Relaxed surfaces of PaCa2N3 (C2/m)

Miller indices refer to the conventional cell with roughly a = 6.0 Å, b = 10.4 Å, c = 6.0 Å, beta = 109.5°. A slab's termination, or an adsorbate's site, needn't be the most stable one. Unless it was free, the lattice is the bulk crystal's, which may come from another functional.

A (131) slab (20 Ca, 30 N and 10 Pa atoms), relaxed in r2SCAN:
60
Lattice="7.8405 0 0 -3.0863 9.4695 0 0 0 25.7807" pbc="T T F"
Pa 5.129 4.317 7.937
N -0.607 5.258 7.944
Pa -1.114 7.503 7.935
N 1.284 0.107 7.962
Ca 3.564 1.165 7.953
Ca 0.516 2.701 7.981
N 3.027 3.638 7.989
Ca 2.05 5.875 7.996
N 4.62 6.563 8.004
Ca 3.643 9.043 7.951
N 5.941 2.153 8.145
N 1.104 8.157 8.158
N 5.216 4.164 10.181
N -0.967 7.528 10.203
Ca 1.249 0.352 10.406
N 3.83 1.045 10.443
Pa 5.961 1.943 10.4
Ca 2.824 3.508 10.395
Ca -0.304 5.097 10.391
Ca 4.441 6.674 10.432
Pa 1.286 8.255 10.412
N 3.427 9.152 10.368
N 0.347 2.644 10.544
N 2.038 6.06 10.583
N 6.108 2.027 12.738
N 1.326 8.067 12.72
Ca 3.65 1.151 12.906
Pa 0.507 2.721 12.891
N 2.646 3.623 12.874
Ca 5.212 4.296 12.89
N -0.063 4.97 12.907
Pa 2.076 5.871 12.89
Ca -1.067 7.442 12.875
Ca 3.669 9.031 12.89
N 4.316 6.565 13.043
N 1.257 0.526 13.061
N 0.545 2.532 15.197
N 2.236 5.949 15.237
Ca 5.983 1.919 15.349
N -1.247 7.548 15.338
Pa 1.298 0.338 15.369
Ca 2.888 3.496 15.39
Ca -0.24 5.085 15.386
Pa 4.463 6.65 15.381
Ca 1.334 8.241 15.375
N 3.91 8.91 15.412
N 3.55 1.065 15.578
N 5.208 4.429 15.6
N 1.479 0.436 17.623
N 4.482 6.44 17.636
Pa 3.697 1.09 17.846
N 5.804 2.029 17.776
Ca 0.533 2.717 17.785
N 3.19 3.335 17.837
Pa 5.294 4.276 17.844
N -0.444 4.955 17.791
Ca 2.068 5.891 17.8
Ca -0.981 7.428 17.828
N 1.3 8.486 17.819
Ca 3.694 9.019 17.829

A (10-1) slab (20 Ca, 30 N and 10 Pa atoms), relaxed in r2SCAN:
60
Lattice="6.9985 0 0 0 10.5874 0 0 0 25.8099" pbc="T T F"
Pa 0.032 1.786 7.944
Pa 0.032 8.801 7.944
N 1.527 0 8.029
N 5.579 0 7.952
Ca 3.469 1.758 8.001
N 1.573 3.329 7.972
Ca 3.403 5.294 7.952
Ca 6.987 5.294 7.951
N 1.573 7.258 7.972
Ca 3.469 8.829 8.001
N 5.335 3.361 8.162
N 5.335 7.227 8.162
N 6.884 1.881 10.192
N 6.884 8.707 10.192
N 3.675 5.294 10.344
Ca 1.711 0 10.426
Ca 5.236 0 10.407
Pa 5.217 3.524 10.412
Ca 1.708 3.556 10.414
Ca 1.708 7.032 10.414
Pa 5.217 7.064 10.412
N 6.741 5.294 10.459
N 3.569 1.893 10.594
N 3.569 8.695 10.594
N 5.101 3.381 12.722
N 5.101 7.207 12.722
N 1.894 0 12.865
N 4.99 0 12.945
Ca 6.941 1.732 12.905
Pa 3.442 1.765 12.905
Ca 3.442 5.294 12.905
Ca 6.941 5.294 12.905
Pa 3.442 8.823 12.905
Ca 6.941 8.855 12.905
N 1.783 3.381 13.087
N 1.783 7.207 13.087
N 3.315 1.893 15.216
N 3.315 8.695 15.216
Ca 1.648 0 15.403
Ca 5.173 0 15.383
Pa 1.667 3.524 15.398
Ca 5.176 3.556 15.396
N 0.143 5.294 15.351
Ca 5.176 7.032 15.396
Pa 1.667 7.064 15.398
N 3.209 5.294 15.466
N 0 1.881 15.618
N 0 8.707 15.618
N 1.549 3.361 17.648
N 1.549 7.227 17.648
N 5.357 0 17.781
Ca 3.415 1.758 17.809
N 5.312 3.329 17.838
N 5.312 7.258 17.838
Ca 3.415 8.829 17.809
N 1.305 0 17.858
Pa 6.852 1.786 17.866
Ca 3.481 5.294 17.858
Ca 6.895 5.294 17.859
Pa 6.852 8.801 17.866
